Relaxed structures from a DFT study of a free-standing 2.98 nm thick (001) film of TiSi2 (Fddd); with a the shortest axis and c the longest, 14 atomic layers

They can include metastable forms, forms that only their symmetry keeps from distorting, and reference structures, such as a clean host or a free molecule. Many lattices were held, and may come from another functional.

A film (28 Si and 14 Ti atoms), relaxed in PBEsol:
42
Lattice="4.7607 0 0 -2.3597 4.1347 0 0 0 42.7" pbc="T T F"
Ti 0 0 7.515
Si 2.293 1.349 7.527
Si 0.108 2.785 7.527
Ti -1.18 2.067 9.612
Si 1.21 0.671 9.654
Si 1.191 3.464 9.654
Si 3.604 0.688 11.779
Ti 1.2 2.067 11.777
Si -1.203 3.447 11.779
Ti 2.38 0 13.894
Si -0.013 1.393 13.903
Si 2.414 2.742 13.903
Ti 0 0 16.024
Si 2.364 1.388 16.028
Si 0.037 2.746 16.028
Si 1.215 0.676 18.156
Ti -1.18 2.067 18.155
Si 1.186 3.458 18.156
Si 3.596 0.677 20.285
Ti 1.2 2.067 20.285
Si -1.195 3.458 20.285
Ti 2.38 0 22.415
Si -0.015 1.391 22.415
Si 2.416 2.744 22.415
Ti 0 0 24.545
Si 2.366 1.391 24.544
Si 0.035 2.744 24.544
Si 1.217 0.679 26.672
Ti -1.18 2.067 26.676
Si 1.184 3.456 26.672
Si 3.594 0.675 28.797
Ti 1.2 2.067 28.806
Si -1.193 3.46 28.797
Ti 2.38 0 30.923
Si -0.023 1.38 30.921
Si 2.424 2.755 30.921
Si 2.371 1.396 33.046
Si 0.03 2.739 33.046
Ti 0 0 33.088
Si 1.288 0.718 35.173
Ti -1.18 2.067 35.185
Si 1.113 3.417 35.173

A film (28 Si and 14 Ti atoms), relaxed in r2SCAN:
42
Lattice="4.7607 0 0 -2.3597 4.1347 0 0 0 42.7" pbc="T T F"
Ti 0 0 7.499
Si 2.275 1.343 7.514
Si 0.126 2.792 7.514
Si 1.22 0.665 9.647
Ti -1.18 2.067 9.595
Si 1.181 3.47 9.647
Si 3.615 0.685 11.772
Ti 1.2 2.067 11.771
Si -1.214 3.45 11.772
Ti 2.38 0 13.89
Si -0.022 1.398 13.899
Si 2.423 2.736 13.899
Ti 0 0 16.022
Si 2.355 1.393 16.026
Si 0.046 2.741 16.026
Si 1.224 0.671 18.155
Ti -1.18 2.067 18.154
Si 1.177 3.464 18.155
Si 3.605 0.672 20.285
Ti 1.2 2.067 20.285
Si -1.204 3.463 20.285
Ti 2.38 0 22.415
Si -0.024 1.395 22.415
Si 2.425 2.739 22.415
Ti 0 0 24.546
Si 2.356 1.396 24.545
Si 0.045 2.738 24.545
Si 1.226 0.674 26.674
Ti -1.18 2.067 26.678
Si 1.175 3.461 26.674
Si 3.603 0.669 28.801
Ti 1.2 2.067 28.81
Si -1.202 3.466 28.801
Ti 2.38 0 30.929
Si -0.034 1.382 30.928
Si 2.435 2.752 30.928
Ti 0 0 33.105
Si 2.361 1.402 33.053
Si 0.04 2.732 33.053
Si 1.306 0.724 35.186
Ti -1.18 2.067 35.201
Si 1.095 3.41 35.186
